Relaxed surfaces of Zn2HgMgS4 (I-4)

Miller indices refer to the conventional cell with roughly a = 5.6 Å, c = 11.1 Å. A slab's termination, or an adsorbate's site, needn't be the most stable one. Unless it was free, the lattice is the bulk crystal's, which may come from another functional.

A (110) slab (3 Hg, 3 Mg, 12 S and 6 Zn atoms), relaxed in r2SCAN with the first 8 atoms held:
24
Lattice="6.7998 0 0 -2.1586 6.4481 0 0 0 24.4524" pbc="T T F"
S 3.44 2.339 11.132
Zn 3.4 0 11.27
Mg -1.079 3.224 11.27
S -0.964 5.667 11.407
S 2.404 5.781 13.192
Zn 0 0 13.256
S -0.077 2.334 13.32
Hg 2.321 3.224 13.256
S -1.048 5.573 7.008
S 3.436 2.52 7.284
Mg 3.152 0.18 7.671
Zn 5.438 3.46 7.736
S 0.094 2.522 9.234
Zn 2.346 3.209 9.209
Hg -2.075 6.383 9.17
S 2.29 5.55 9.379
S -1.051 5.568 15.105
Zn -1.031 3.247 15.295
Mg 1.223 6.407 15.283
S 3.566 2.402 15.366
Zn 2.089 3.419 16.728
Hg 6.405 0.273 16.854
S 0.048 2.636 17.263
S 2.17 5.56 17.369

A (001) slab (6 Hg, 6 Mg, 24 S and 12 Zn atoms), relaxed in r2SCAN with the first 20 atoms held:
48
Lattice="7.9447 0 0 0 7.9447 0 0 0 30.8766" pbc="T T F"
Hg 0 0 12.679
Zn 3.972 0 12.679
Zn 0 3.972 12.679
Hg 3.972 3.972 12.679
S 5.821 0.064 14.105
S 6.096 3.908 14.105
S 1.849 4.036 14.105
S 2.124 7.881 14.105
Mg 1.986 1.986 15.438
Zn 5.959 1.986 15.438
Zn 1.986 5.959 15.438
Mg 5.959 5.959 15.438
S 7.881 1.849 16.772
S 4.036 2.124 16.772
S 3.908 5.821 16.772
S 0.064 6.096 16.772
Zn 0 0 18.198
Hg 3.972 0 18.198
Hg 0 3.972 18.198
Zn 3.972 3.972 18.198
Hg 3.972 0 5.155
Zn 0 0 8.471
S 2.122 0.081 8.524
S 5.823 7.863 8.524
S 2.911 3.92 8.661
S 5.033 4.025 8.661
Zn 2.155 1.999 9.908
Mg 5.828 1.986 9.883
Zn 5.789 5.946 9.908
Mg 2.116 5.959 9.883
S 0.078 2.153 11.112
S 7.866 5.792 11.112
S 3.934 1.838 11.374
S 4.01 6.107 11.374
S 1.858 0.097 19.564
S 6.087 7.848 19.564
S 2.115 3.946 19.686
S 5.83 3.999 19.686
Mg 5.934 1.849 20.991
Zn 1.981 1.926 20.986
Zn 5.963 6.019 20.986
Mg 2.01 6.096 20.991
S 3.881 1.663 22.376
S 0.051 1.856 22.355
Zn 0 3.972 22.423
S 7.894 6.089 22.355
S 4.064 6.282 22.376
Hg 3.972 3.972 22.61
